Relaxed structures: Fm-3m Ag(110) on P3121 AlPO4(10-10)

9 cells of Ag(110) on 2 of AlPO4(10-10), with [3-3-2] along [1-210]; the film is strained by +3.0% and −2.6% in the plane and +0.5% along its normal. The learned potential PET-MAD placed the film on the substrate, for up to three pairs of terminations. DFT then relaxed up to 6 Å on each side of the interface, with the rest of the substrate held and the rest of the film rigid, and the same atoms of each slab alone.

The interface (Ag72Al30O120P30), relaxed in r2SCAN+rVV10:
252
Lattice="-9.7838 0 0 -4.8919 -10.8831 0 0 0 50.4" pbc="T T F"
O -10.176 -8.422 7.494
O -5.284 -8.422 7.494
O -12.224 -9.563 8.532
O -7.332 -9.563 8.532
P -10.748 -9.072 8.659
P -5.856 -9.072 8.659
O -10.012 -10.379 9.166
O -5.12 -10.379 9.166
Al -13.246 -10.636 9.335
Al -8.354 -10.636 9.335
O -6.077 -2.436 9.869
O -1.185 -2.436 9.869
O -10.733 -8.172 9.963
O -5.841 -8.172 9.963
O -7.878 -0.761 10.595
O -2.986 -0.761 10.595
P -6.938 -1.979 10.954
P -2.046 -1.979 10.954
O -7.905 -3.033 11.54
O -3.013 -3.033 11.54
Al -11.24 -8.152 11.559
Al -6.348 -8.152 11.559
O -12.901 -8.756 11.731
O -8.009 -8.756 11.731
O -6.146 -1.396 12.199
O -1.255 -1.396 12.199
O -11.047 -6.673 12.383
O -6.155 -6.673 12.383
O -10.236 -9.496 12.679
O -5.344 -9.496 12.679
O -10.211 -4.355 12.785
O -5.319 -4.355 12.785
P -13.592 -9.172 13.03
P -8.7 -9.172 13.03
Al -8.631 -3.626 12.962
Al -3.739 -3.626 12.962
P -11.093 -5.462 13.332
P -6.201 -5.462 13.332
Al -6.325 -0.159 13.337
Al -1.433 -0.159 13.337
O -7.632 -4.98 13.52
O -2.74 -4.98 13.52
O -12.861 -10.389 13.588
O -7.969 -10.389 13.588
O -8.68 -8.022 14.017
O -3.788 -8.022 14.017
O -8.706 -2.341 14.178
O -3.814 -2.341 14.178
O -10.574 -5.953 14.688
O -5.682 -5.953 14.688
O -5.588 -0.669 14.824
O -0.696 -0.669 14.824
Al -9.595 -7.255 15.306
Al -4.703 -7.255 15.306
P -9.592 -1.814 15.306
P -4.7 -1.814 15.306
O -10.48 -2.959 15.787
O -5.588 -2.959 15.787
O -10.574 -8.558 15.923
O -5.682 -8.558 15.923
O -8.701 -1.303 16.431
O -3.809 -1.303 16.431
O -8.63 -6.586 16.58
O -3.738 -6.586 16.58
O -12.523 -9.581 17.048
O -7.631 -9.581 17.048
O -7.796 -4.297 17.062
O -2.904 -4.297 17.062
P -11.103 -9.069 17.258
P -6.211 -9.069 17.258
Al -11.101 -3.628 17.261
Al -6.209 -3.628 17.261
P -8.657 -5.442 17.59
P -3.765 -5.442 17.59
Al -8.655 0 17.587
Al -3.763 0 17.587
O -10.242 -10.214 17.786
O -5.35 -10.214 17.786
O -10.077 -4.93 17.799
O -5.185 -4.93 17.799
O -11.076 -7.925 18.267
O -6.184 -7.925 18.267
O -6.255 -2.325 18.417
O -1.363 -2.325 18.417
O -8.128 -5.953 18.924
O -3.236 -5.953 18.924
O -8.034 -0.669 19.061
O -3.142 -0.669 19.061
Al -12.041 -7.255 19.542
Al -7.149 -7.255 19.542
P -7.146 -1.814 19.542
P -2.255 -1.814 19.542
O -8.034 -2.959 20.024
O -3.142 -2.959 20.024
O -13.02 -8.558 20.16
O -8.128 -8.558 20.16
O -6.255 -1.303 20.667
O -1.363 -1.303 20.667
O -11.076 -6.586 20.817
O -6.184 -6.586 20.817
O -10.077 -9.581 21.285
O -5.185 -9.581 21.285
O -10.242 -4.297 21.299
O -5.35 -4.297 21.299
P -13.549 -9.069 21.494
P -8.657 -9.069 21.494
Al -8.655 -3.628 21.497
Al -3.763 -3.628 21.497
P -11.103 -5.442 21.826
P -6.211 -5.442 21.826
Al -6.209 0 21.824
Al -1.317 0 21.824
O -12.688 -10.214 22.022
O -7.796 -10.214 22.022
O -7.631 -4.93 22.036
O -2.739 -4.93 22.036
O -8.63 -7.925 22.504
O -3.738 -7.925 22.504
O -8.701 -2.325 22.654
O -3.809 -2.325 22.654
O -10.574 -5.953 23.161
O -5.682 -5.953 23.161
O -5.588 -0.669 23.297
O -0.696 -0.669 23.297
Al -9.595 -7.255 23.779
Al -4.703 -7.255 23.779
P -9.592 -1.814 23.779
P -4.7 -1.814 23.779
O -10.48 -2.959 24.26
O -5.588 -2.959 24.26
O -10.574 -8.558 24.396
O -5.682 -8.558 24.396
O -8.698 -1.281 24.901
O -3.83 -1.289 24.92
O -3.717 -6.583 25.033
O -8.6 -6.543 24.992
O -7.897 -4.179 25.308
O -3.038 -4.189 25.279
O -12.509 -9.505 25.623
O -7.64 -9.541 25.566
P -6.206 -9.066 25.744
Al -11.217 -3.52 25.733
Al -6.29 -3.546 25.729
P -11.064 -9.033 25.774
P -8.619 -5.36 25.943
P -3.72 -5.372 25.944
Al -13.532 -10.859 26.092
O -5.345 -10.211 26.244
Al -3.722 -0.019 26.164
O -10.207 -10.173 26.294
O -10.163 -5.052 26.252
O -5.267 -5.054 26.26
O -6.112 -7.89 26.724
O -10.977 -7.832 26.731
O -1.609 -2.491 27.021
O -6.344 -2.496 27.089
O -7.899 -5.781 27.213
O -2.992 -5.708 27.233
Al -6.248 -6.341 27.423
Al -11.122 -6.278 27.456
O -7.957 -0.67 27.506
O -3.09 -0.615 27.616
O -8.628 -3.167 27.871
P -7.556 -2.054 27.986
P -2.093 -1.634 28.279
O -5.471 -6.106 28.88
O -10.392 -6.02 28.939
O -0.944 -1.017 28.952
O -2.981 -2.582 29.094
O -7.299 -2.094 29.496
Al -8.4 -3.555 29.67
O -7.328 -4.879 29.949
P -5.851 -5.299 30.174
O -4.995 -4.043 30.2
P -10.718 -5.344 30.33
O -2.429 -5.024 30.304
O -9.946 -3.977 30.305
Al -3.345 -3.49 30.567
O -5.726 -6.215 31.346
O -10.247 -6.218 31.435
Ag -5.79 -10.111 32.946
Ag -11.224 -7.731 32.944
Ag -2.596 -2.807 32.902
Ag -5.198 -1.686 32.861
Ag -7.958 -0.462 32.919
Ag -8.483 -8.894 32.981
Ag -4.087 -6.535 32.976
Ag -9.609 -4.03 33.019
Ag -6.995 -5.275 33.077
Ag -10.679 -10.148 34.242
Ag -13.382 -8.938 34.279
Ag -11.797 -5.255 34.336
Ag -4.706 -4.078 34.303
Ag -7.401 -2.825 34.283
Ag -10.154 -1.63 34.29
Ag -3.074 -0.415 34.295
Ag -6.334 -7.72 34.357
Ag -9.083 -6.504 34.397
Ag -5.778 -10.122 35.798
Ag -8.537 -8.912 35.81
Ag -11.246 -7.719 35.782
Ag -4.171 -6.494 35.783
Ag -6.879 -5.266 35.823
Ag -9.606 -4.052 35.801
Ag -2.518 -2.836 35.784
Ag -5.239 -1.644 35.766
Ag -7.958 -0.436 35.79
Ag -10.688 -10.123 37.227
Ag -13.405 -8.903 37.236
Ag -6.341 -7.697 37.247
Ag -11.775 -5.28 37.237
Ag -4.695 -4.057 37.227
Ag -7.425 -2.847 37.234
Ag -10.138 -1.644 37.24
Ag -3.077 -0.441 37.228
Ag -9.066 -6.483 37.258
Ag -5.794 -10.112 38.674
Ag -8.512 -8.902 38.674
Ag -11.23 -7.693 38.674
Ag -4.163 -6.484 38.674
Ag -6.881 -5.275 38.674
Ag -9.599 -4.066 38.674
Ag -2.533 -2.856 38.674
Ag -5.251 -1.647 38.674
Ag -7.968 -0.438 38.674
Ag -10.683 -10.113 40.106
Ag -13.401 -8.904 40.106
Ag -6.335 -7.695 40.106
Ag -9.053 -6.485 40.106
Ag -11.77 -5.276 40.106
Ag -4.704 -4.067 40.106
Ag -7.422 -2.858 40.106
Ag -10.14 -1.649 40.106
Ag -3.074 -0.439 40.106
Ag -5.793 -10.113 41.605
Ag -8.511 -8.904 41.605
Ag -11.229 -7.695 41.605
Ag -4.162 -6.485 41.605
Ag -6.88 -5.276 41.605
Ag -9.598 -4.067 41.605
Ag -2.532 -2.858 41.605
Ag -5.25 -1.649 41.605
Ag -7.967 -0.439 41.605
Ag -10.687 -10.113 42.941
Ag -13.405 -8.904 42.941
Ag -6.339 -7.695 42.941
Ag -9.057 -6.486 42.941
Ag -11.774 -5.276 42.941
Ag -4.708 -4.067 42.941
Ag -7.426 -2.858 42.941
Ag -10.144 -1.649 42.941
Ag -3.078 -0.439 42.941

The strained slab of Fm-3m Ag(110) alone (Ag72), relaxed in r2SCAN+rVV10:
72
Lattice="-9.7838 0 0 -4.8919 -10.8831 0 0 0 23.04" pbc="T T F"
Ag -5.801 -10.112 6.525
Ag -8.519 -8.902 6.525
Ag -11.237 -7.693 6.525
Ag -4.171 -6.484 6.525
Ag -6.888 -5.275 6.525
Ag -9.606 -4.066 6.525
Ag -2.54 -2.856 6.525
Ag -5.258 -1.647 6.525
Ag -7.976 -0.438 6.525
Ag -10.691 -10.111 7.863
Ag -13.409 -8.902 7.863
Ag -6.343 -7.693 7.863
Ag -9.061 -6.484 7.863
Ag -11.778 -5.274 7.863
Ag -4.712 -4.065 7.863
Ag -7.43 -2.856 7.863
Ag -10.148 -1.647 7.863
Ag -3.082 -0.438 7.863
Ag -5.8 -10.111 9.36
Ag -8.518 -8.902 9.36
Ag -11.235 -7.693 9.36
Ag -4.169 -6.484 9.36
Ag -6.887 -5.274 9.36
Ag -9.605 -4.065 9.36
Ag -2.538 -2.856 9.36
Ag -5.256 -1.647 9.36
Ag -7.974 -0.438 9.36
Ag -10.691 -10.111 10.791
Ag -13.409 -8.902 10.791
Ag -6.343 -7.692 10.791
Ag -9.061 -6.483 10.791
Ag -11.778 -5.274 10.791
Ag -4.712 -4.065 10.791
Ag -7.43 -2.856 10.791
Ag -10.148 -1.646 10.791
Ag -3.082 -0.437 10.791
Ag -5.799 -10.11 12.248
Ag -8.517 -8.901 12.248
Ag -11.234 -7.692 12.248
Ag -4.168 -6.483 12.248
Ag -6.886 -5.273 12.248
Ag -9.604 -4.064 12.248
Ag -2.538 -2.855 12.248
Ag -5.255 -1.646 12.248
Ag -7.973 -0.437 12.248
Ag -10.688 -10.112 13.68
Ag -13.406 -8.903 13.68
Ag -6.339 -7.693 13.68
Ag -9.057 -6.484 13.68
Ag -11.775 -5.275 13.68
Ag -4.709 -4.066 13.68
Ag -7.427 -2.856 13.68
Ag -10.144 -1.647 13.68
Ag -3.078 -0.438 13.68
Ag -5.798 -10.112 15.179
Ag -8.515 -8.903 15.179
Ag -11.233 -7.693 15.179
Ag -4.167 -6.484 15.179
Ag -6.885 -5.275 15.179
Ag -9.602 -4.066 15.179
Ag -2.537 -2.856 15.179
Ag -5.254 -1.647 15.179
Ag -7.972 -0.438 15.179
Ag -10.692 -10.112 16.515
Ag -13.41 -8.903 16.515
Ag -6.343 -7.693 16.515
Ag -9.061 -6.484 16.515
Ag -11.779 -5.275 16.515
Ag -4.713 -4.066 16.515
Ag -7.431 -2.857 16.515
Ag -10.148 -1.647 16.515
Ag -3.082 -0.438 16.515
